Relaxed structures: Fm-3m Mg2Si(111) on C2/c BiO2(111)

6 cells of Mg2Si(111) on 2 of BiO2(111), with [1-21] along [01-1]; the film is strained by +1.5% and −3.6% in the plane and +0.8% along its normal. The learned potential PET-MAD placed the film on the substrate, for up to three pairs of terminations. DFT then relaxed up to 6 Å on each side of the interface, with the rest of the substrate held and the rest of the film rigid, and the same atoms of each slab alone.

The interface (48 Bi, 84 Mg, 96 O and 42 Si atoms), relaxed in r2SCAN+rVV10:
270
Lattice="-0.3622 7.5821 0 -13.393 0 0 0 0 60.48" pbc="T T F"
O -12.401 4.728 7.835
O -5.705 4.728 7.835
O -9.027 3.745 8.028
O -2.331 3.745 8.028
O -13.049 1.889 8.277
O -6.353 1.889 8.277
O -8.824 0.092 8.62
O -2.128 0.092 8.62
Bi -7.164 3.757 8.907
Bi -0.468 3.757 8.907
O -11.895 7.317 8.859
O -5.198 7.317 8.859
Bi -10.135 1.812 9.027
Bi -3.438 1.812 9.027
Bi -10.836 5.417 9.118
Bi -4.139 5.417 9.118
Bi -6.846 0.064 9.176
Bi -0.15 0.064 9.176
O -7.606 5.639 9.89
O -0.909 5.639 9.89
O -8.288 2.527 10.212
O -1.591 2.527 10.212
O -11.911 3.647 10.26
O -5.215 3.647 10.26
O -13.351 0.521 11.171
O -6.654 0.521 11.171
O -10.201 1.213 11.174
O -3.505 1.213 11.174
O -11.394 5.986 11.499
O -4.698 5.986 11.499
Bi -8.393 2.181 12.328
Bi -1.696 2.181 12.328
O -9.719 3.929 12.276
O -3.022 3.929 12.276
Bi -11.584 0.25 12.382
Bi -4.888 0.25 12.382
Bi -11.792 4.028 12.355
Bi -5.096 4.028 12.355
O -7.168 4.139 12.391
O -0.471 4.139 12.391
Bi -8.482 5.876 12.399
Bi -1.786 5.876 12.399
O -12.218 2.095 13.157
O -5.521 2.095 13.157
O -13.37 6.814 13.495
O -6.673 6.814 13.495
O -9.886 0.025 13.643
O -3.19 0.025 13.643
O -11.66 4.617 14.386
O -4.964 4.617 14.386
O -8.539 5.412 14.534
O -1.842 5.412 14.534
O -9.329 2.547 14.872
O -2.632 2.547 14.872
O -7.7 0.49 15.629
O -1.003 0.49 15.629
Bi -13.425 6.344 15.626
Bi -6.728 6.344 15.626
Bi -9.777 0.61 15.672
Bi -3.081 0.61 15.672
O -11.855 0.73 15.715
O -5.158 0.73 15.715
Bi -13.188 2.458 15.718
Bi -6.492 2.458 15.718
Bi -9.958 4.401 15.672
Bi -3.262 4.401 15.672
O -10.588 6.254 16.473
O -3.891 6.254 16.473
O -11.378 3.39 16.81
O -4.681 3.39 16.81
O -8.256 4.184 16.958
O -1.56 4.184 16.958
O -9.668 1.194 17.701
O -2.972 1.194 17.701
O -13.243 1.988 17.849
O -6.547 1.988 17.849
O -7.699 6.706 18.187
O -1.002 6.706 18.187
Bi -11.433 2.92 18.941
Bi -4.736 2.92 18.941
O -12.766 4.648 18.944
O -6.07 4.648 18.944
Bi -7.966 0.977 18.987
Bi -1.27 0.977 18.987
Bi -8.147 4.768 18.987
Bi -1.451 4.768 18.987
O -10.225 4.888 19.03
O -3.528 4.888 19.03
Bi -11.559 6.616 19.033
Bi -4.862 6.616 19.033
O -8.596 2.83 19.788
O -1.899 2.83 19.788
O -9.748 7.548 20.125
O -3.051 7.548 20.125
O -12.961 0.76 20.273
O -6.264 0.76 20.273
O -8.038 5.352 21.016
O -1.342 5.352 21.016
O -11.613 6.146 21.164
O -4.917 6.146 21.164
O -12.403 3.282 21.502
O -5.707 3.282 21.502
O -4.083 1.19 22.138
Bi -9.787 6.987 22.237
Bi -12.899 1.33 22.341
O -1.645 1.349 22.343
Bi -6.098 1.363 22.271
Bi -2.849 3.1 22.318
Bi -13.033 5.039 22.327
Bi -6.307 5.113 22.255
Bi -3.076 7.032 22.257
O -8.137 1.474 22.584
Bi -9.496 3.223 22.551
O -10.569 1.211 23.08
O -6.894 6.955 23.277
O -0.888 3.747 23.458
O -7.756 4.333 23.471
O -4.759 4.73 23.641
O -11.341 4.915 23.645
O -0.326 6.614 23.56
O -5.888 1.777 24.371
O -3.001 2.629 24.428
O -4.015 7.317 24.524
O -9.486 3.195 24.751
O -12.897 1.598 24.918
O -9.945 7.034 24.853
Bi -10.811 1.311 25.301
Bi -7.702 7.496 25.264
Bi -1.115 3.123 25.506
Bi -4.17 1.426 25.628
Bi -7.5 3.511 25.57
O -2.326 5.139 25.553
Bi -4.376 5.438 25.568
Bi -10.9 5.287 25.698
Bi -0.819 6.771 25.657
O -13.088 4.838 26.276
O -7.791 5.591 26.259
O -12.024 7.18 26.586
O -5.564 0.181 26.706
O -2.447 0.982 26.707
O -4.673 3.161 26.676
O -8.541 3.251 27.477
Mg -12.905 4.365 28.24
Mg -8.213 5.044 28.162
Mg -11.894 0.519 28.285
Mg -2.408 0.394 28.49
O -11.991 2.62 28.495
Mg -10.041 2.814 28.455
Mg -4.553 3.528 28.555
Mg -6.103 7.415 28.602
O -10.188 1.036 29.4
Si -10.604 5.324 29.67
Si -1.746 5.521 29.763
Si -6.297 5.093 29.865
Si -0.398 0.379 30.07
Si -4.25 1.367 30.069
Si -9.596 7.434 30.134
Mg -11.634 2.168 30.506
Mg -1.979 2.507 30.822
Mg -6.421 2.606 30.805
Mg -4.16 6.296 30.799
Mg -12.804 5.998 30.972
Mg -10.524 4.819 32.367
Mg -6.595 5.102 32.525
Mg -8.573 0.982 32.583
Mg -1.995 5.032 32.578
Mg -13.203 1.015 32.7
Mg -4.16 1.172 32.694
Si -10.903 2.346 33.32
Si -6.466 2.43 33.514
Si -1.954 2.453 33.572
Si -13.205 6.14 33.611
Si -4.322 6.198 33.562
Si -8.778 6.186 33.683
Mg -13.133 3.654 34.471
Mg -8.669 3.654 34.471
Mg -4.205 3.654 34.471
Mg -11.082 7.445 34.471
Mg -6.618 7.445 34.471
Mg -2.154 7.445 34.471
Mg -10.867 2.398 36.294
Mg -6.402 2.398 36.294
Mg -1.938 2.398 36.294
Mg -13.28 6.189 36.294
Mg -8.815 6.189 36.294
Mg -4.351 6.189 36.294
Si -13.146 3.657 37.222
Si -8.682 3.657 37.222
Si -4.217 3.657 37.222
Si -11.095 7.448 37.222
Si -6.631 7.448 37.222
Si -2.166 7.448 37.222
Mg -13.013 1.126 38.149
Mg -8.548 1.126 38.149
Mg -4.084 1.126 38.149
Mg -10.962 4.917 38.149
Mg -6.497 4.917 38.149
Mg -2.033 4.917 38.149
Mg -13.159 3.662 39.972
Mg -8.695 3.662 39.972
Mg -4.23 3.662 39.972
Mg -11.108 7.453 39.972
Mg -6.644 7.453 39.972
Mg -2.179 7.453 39.972
Si -13.025 1.13 40.9
Si -8.561 1.13 40.9
Si -4.097 1.13 40.9
Si -10.974 4.921 40.9
Si -6.51 4.921 40.9
Si -2.046 4.921 40.9
Mg -10.841 2.39 41.826
Mg -6.377 2.39 41.826
Mg -1.912 2.39 41.826
Mg -13.254 6.181 41.826
Mg -8.79 6.181 41.826
Mg -4.326 6.181 41.826
Mg -13.038 1.134 43.649
Mg -8.574 1.134 43.649
Mg -4.11 1.134 43.649
Mg -10.987 4.925 43.649
Mg -6.523 4.925 43.649
Mg -2.058 4.925 43.649
Si -10.854 2.394 44.577
Si -6.389 2.394 44.577
Si -1.925 2.394 44.577
Si -13.267 6.185 44.577
Si -8.802 6.185 44.577
Si -4.338 6.185 44.577
Mg -13.133 3.654 45.504
Mg -8.669 3.654 45.504
Mg -4.205 3.654 45.504
Mg -11.082 7.445 45.504
Mg -6.618 7.445 45.504
Mg -2.154 7.445 45.504
Mg -10.867 2.398 47.327
Mg -6.402 2.398 47.327
Mg -1.938 2.398 47.327
Mg -13.28 6.189 47.327
Mg -8.815 6.189 47.327
Mg -4.351 6.189 47.327
Si -13.144 3.656 48.23
Si -8.68 3.656 48.23
Si -4.216 3.656 48.23
Si -11.093 7.447 48.23
Si -6.629 7.447 48.23
Si -2.165 7.447 48.23
Mg -13.012 1.124 49.18
Mg -8.548 1.124 49.18
Mg -4.083 1.124 49.18
Mg -10.961 4.915 49.18
Mg -6.497 4.915 49.18
Mg -2.032 4.915 49.18
Mg -13.163 3.663 50.955
Mg -8.699 3.663 50.955
Mg -4.235 3.663 50.955
Mg -11.112 7.454 50.955
Mg -6.648 7.454 50.955
Mg -2.184 7.454 50.955
Si -13.041 1.135 51.958
Si -8.576 1.135 51.958
Si -4.112 1.135 51.958
Si -10.989 4.926 51.958
Si -6.525 4.926 51.958
Si -2.061 4.926 51.958
Mg -10.86 2.395 52.685
Mg -6.395 2.395 52.685
Mg -1.931 2.395 52.685
Mg -13.273 6.186 52.685
Mg -8.808 6.186 52.685
Mg -4.344 6.186 52.685

The strained slab of Fm-3m Mg2Si(111) alone (84 Mg and 42 Si atoms), relaxed in r2SCAN+rVV10:
126
Lattice="-0.3622 7.5821 0 -13.393 0 0 0 0 38.4" pbc="T T F"
Mg -13.327 3.773 7.418
Mg -8.863 3.773 7.418
Mg -4.398 3.773 7.418
Mg -11.276 7.564 7.418
Mg -6.812 7.564 7.418
Mg -2.347 7.564 7.418
Si -13.195 1.242 8.125
Si -8.731 1.241 8.126
Si -4.267 1.242 8.125
Si -11.144 5.032 8.125
Si -6.68 5.032 8.125
Si -2.215 5.033 8.125
Mg -11.026 2.506 9.117
Mg -6.562 2.506 9.117
Mg -2.097 2.506 9.117
Mg -13.439 6.297 9.117
Mg -8.975 6.297 9.117
Mg -4.511 6.297 9.117
Mg -13.229 1.253 10.911
Mg -8.764 1.252 10.911
Mg -4.3 1.252 10.911
Mg -11.178 5.044 10.911
Mg -6.713 5.044 10.911
Mg -2.249 5.044 10.911
Si -11.043 2.511 11.849
Si -6.579 2.511 11.849
Si -2.115 2.511 11.849
Si -13.457 6.302 11.849
Si -8.992 6.302 11.849
Si -4.528 6.302 11.849
Mg -13.322 3.77 12.771
Mg -8.858 3.77 12.771
Mg -4.394 3.77 12.771
Mg -11.271 7.561 12.771
Mg -6.807 7.561 12.771
Mg -2.343 7.561 12.771
Mg -11.056 2.514 14.593
Mg -6.591 2.514 14.593
Mg -2.127 2.514 14.593
Mg -13.469 6.305 14.593
Mg -9.004 6.305 14.593
Mg -4.54 6.305 14.593
Si -13.335 3.773 15.521
Si -8.871 3.773 15.521
Si -4.406 3.773 15.521
Si -11.284 7.564 15.521
Si -6.82 7.564 15.521
Si -2.355 7.564 15.521
Mg -13.202 1.242 16.448
Mg -8.737 1.242 16.448
Mg -4.273 1.242 16.448
Mg -11.151 5.033 16.448
Mg -6.686 5.033 16.448
Mg -2.222 5.033 16.448
Mg -13.348 3.778 18.271
Mg -8.884 3.778 18.271
Mg -4.419 3.778 18.271
Mg -11.297 7.569 18.271
Mg -6.833 7.569 18.271
Mg -2.368 7.569 18.271
Si -13.214 1.246 19.198
Si -8.75 1.246 19.198
Si -4.286 1.246 19.198
Si -11.163 5.037 19.198
Si -6.699 5.037 19.198
Si -2.235 5.037 19.198
Mg -11.03 2.506 20.125
Mg -6.566 2.506 20.125
Mg -2.101 2.506 20.125
Mg -13.443 6.297 20.125
Mg -8.979 6.297 20.125
Mg -4.514 6.297 20.125
Mg -13.227 1.25 21.948
Mg -8.763 1.25 21.948
Mg -4.299 1.25 21.948
Mg -11.176 5.041 21.948
Mg -6.712 5.041 21.948
Mg -2.248 5.041 21.948
Si -11.043 2.51 22.876
Si -6.578 2.51 22.876
Si -2.114 2.51 22.876
Si -13.456 6.301 22.876
Si -8.991 6.301 22.876
Si -4.527 6.301 22.876
Mg -13.322 3.77 23.803
Mg -8.858 3.77 23.803
Mg -4.394 3.77 23.803
Mg -11.271 7.561 23.803
Mg -6.807 7.561 23.803
Mg -2.343 7.561 23.803
Mg -11.056 2.514 25.625
Mg -6.591 2.514 25.625
Mg -2.127 2.514 25.625
Mg -13.469 6.305 25.625
Mg -9.004 6.305 25.625
Mg -4.54 6.305 25.625
Si -13.333 3.772 26.529
Si -8.869 3.772 26.529
Si -4.405 3.772 26.529
Si -11.282 7.563 26.529
Si -6.818 7.563 26.529
Si -2.354 7.563 26.529
Mg -13.201 1.24 27.479
Mg -8.737 1.24 27.479
Mg -4.272 1.24 27.479
Mg -11.15 5.031 27.479
Mg -6.686 5.031 27.479
Mg -2.221 5.031 27.479
Mg -13.352 3.779 29.253
Mg -8.888 3.779 29.253
Mg -4.424 3.779 29.253
Mg -11.301 7.57 29.253
Mg -6.837 7.57 29.253
Mg -2.373 7.57 29.253
Si -13.23 1.251 30.257
Si -8.765 1.251 30.257
Si -4.301 1.251 30.257
Si -11.178 5.043 30.257
Si -6.714 5.043 30.257
Si -2.25 5.043 30.257
Mg -11.049 2.511 30.984
Mg -6.584 2.511 30.984
Mg -2.12 2.511 30.984
Mg -13.462 6.302 30.984
Mg -8.997 6.302 30.984
Mg -4.533 6.302 30.984
